Relaxed structures: Pm-3m PrCd(110) on P4/mmm MnAl(201)

2 cells of PrCd(110) on 2 of MnAl(201), with [1-10] along [010]; the film is strained by +2.5% and −1.6% in the plane and +0.3% along its normal. The learned potential PET-MAD placed the film on the substrate, for up to three pairs of terminations. DFT then relaxed up to 6 Å on each side of the interface, with the rest of the substrate held and the rest of the film rigid, and the same atoms of each slab alone.

The interface (18 Al, 10 Cd, 18 Mn and 10 Pr atoms), relaxed in r2SCAN+rVV10:
56
Lattice="5.5807 0 0 0 7.5735 0 0 0 38.4" pbc="T T F"
Al 1.395 1.311 7.183
Al 4.186 1.311 7.183
Mn 0 3.461 7.831
Mn 2.79 3.461 7.831
Al 1.395 5.612 8.48
Al 4.186 5.612 8.48
Mn 0 0.189 9.128
Mn 2.79 0.189 9.128
Al 1.395 2.339 9.777
Al 4.186 2.339 9.777
Mn 0 4.489 10.425
Mn 2.79 4.489 10.425
Al 1.395 6.64 11.074
Al 4.186 6.64 11.074
Mn 0 1.217 11.722
Mn 2.79 1.217 11.722
Al 1.395 3.367 12.371
Al 4.186 3.367 12.371
Mn 2.793 5.501 13.028
Mn 5.579 5.499 13.045
Al 1.393 0.081 13.679
Al 4.189 0.081 13.676
Mn 2.789 2.249 14.281
Mn 0.003 2.25 14.322
Al 1.375 4.384 14.994
Al 4.205 4.383 14.995
Mn 2.792 6.502 15.63
Mn 0 6.535 15.678
Al 1.392 1.151 16.232
Al 4.197 1.152 16.219
Mn 2.787 3.267 16.803
Mn 5.574 3.208 17.163
Al 1.437 5.369 17.694
Al 4.141 5.371 17.699
Mn 2.814 0.081 18.018
Mn 0.026 7.54 18.271
Pr 2.705 2.732 19.673
Cd 5.536 4.647 20.188
Cd 5.44 1.229 20.594
Pr 2.754 6.627 20.572
Cd 3.1 1.32 22.931
Pr 0.303 3.065 23.049
Cd 3.108 4.663 23.041
Pr 0.217 6.767 23.119
Cd 0.229 1.083 25.795
Pr 3.019 2.976 25.795
Cd 0.229 4.87 25.795
Pr 3.019 6.763 25.795
Pr 0.223 2.97 28.519
Pr 0.223 6.757 28.519
Cd 3.018 1.087 28.718
Cd 3.018 4.873 28.718
Cd 0.232 1.082 31.236
Cd 0.232 4.869 31.236
Pr 3.022 2.978 31.41
Pr 3.022 6.765 31.41

The strained slab of Pm-3m PrCd(110) alone (10 Cd and 10 Pr atoms), relaxed in r2SCAN+rVV10:
20
Lattice="5.5807 0 0 0 7.5735 0 0 0 25.6" pbc="T T F"
Cd 0.384 1.281 7.353
Cd 0.384 5.066 7.353
Pr 3.174 3.174 7.468
Pr 3.174 6.96 7.467
Pr 0.37 3.174 10.028
Pr 0.371 6.96 10.028
Cd 3.157 1.281 10.089
Cd 3.157 5.067 10.089
Cd 0.374 1.281 12.794
Pr 3.164 3.174 12.794
Cd 0.374 5.067 12.794
Pr 3.164 6.961 12.794
Pr 0.368 3.168 15.518
Pr 0.368 6.955 15.518
Cd 3.164 1.285 15.716
Cd 3.164 5.071 15.716
Cd 0.378 1.28 18.234
Cd 0.378 5.067 18.234
Pr 3.168 3.176 18.409
Pr 3.168 6.963 18.409

The interface (18 Al, 10 Cd, 18 Mn and 10 Pr atoms), relaxed in r2SCAN+rVV10:
56
Lattice="5.5807 0 0 0 7.5735 0 0 0 38.4" pbc="T T F"
Mn 0 6.734 7.07
Mn 2.79 6.734 7.07
Al 1.395 1.311 7.718
Al 4.186 1.311 7.718
Mn 0 3.461 8.367
Mn 2.79 3.461 8.367
Al 1.395 5.612 9.015
Al 4.186 5.612 9.015
Mn 0 0.189 9.664
Mn 2.79 0.189 9.664
Al 1.395 2.339 10.312
Al 4.186 2.339 10.312
Mn 0 4.489 10.961
Mn 2.79 4.489 10.961
Al 1.395 6.64 11.61
Al 4.186 6.64 11.61
Mn 0 1.217 12.258
Mn 2.79 1.217 12.258
Al 1.392 3.346 12.931
Al 4.188 3.346 12.931
Mn 5.579 5.505 13.548
Mn 2.792 5.51 13.556
Al 1.393 0.093 14.198
Al 4.188 0.095 14.198
Mn 0.001 2.218 14.933
Mn 2.789 2.206 14.865
Al 1.392 4.38 15.512
Al 4.189 4.378 15.512
Mn 5.58 6.542 16.09
Mn 2.791 6.565 16.106
Al 1.389 1.042 16.884
Al 4.192 1.043 16.885
Mn 2.79 3.192 17.428
Mn 0.001 3.244 17.599
Al 1.418 5.484 18.006
Al 4.162 5.483 18.006
Pr 2.794 0.201 19.782
Cd 0.005 1.957 20.123
Pr 2.794 3.897 20.347
Cd 5.579 5.893 20.333
Pr 0.071 0.181 22.899
Cd 2.863 1.881 22.907
Cd 2.873 5.941 22.922
Pr 0.063 3.889 22.994
Pr 2.845 0.135 25.639
Cd 0.055 2.029 25.639
Pr 2.845 3.922 25.639
Cd 0.055 5.815 25.639
Pr 0.049 0.129 28.363
Pr 0.049 3.916 28.363
Cd 2.844 2.033 28.561
Cd 2.844 5.819 28.561
Cd 0.058 2.028 31.079
Cd 0.058 5.815 31.079
Pr 2.848 0.137 31.254
Pr 2.848 3.924 31.254
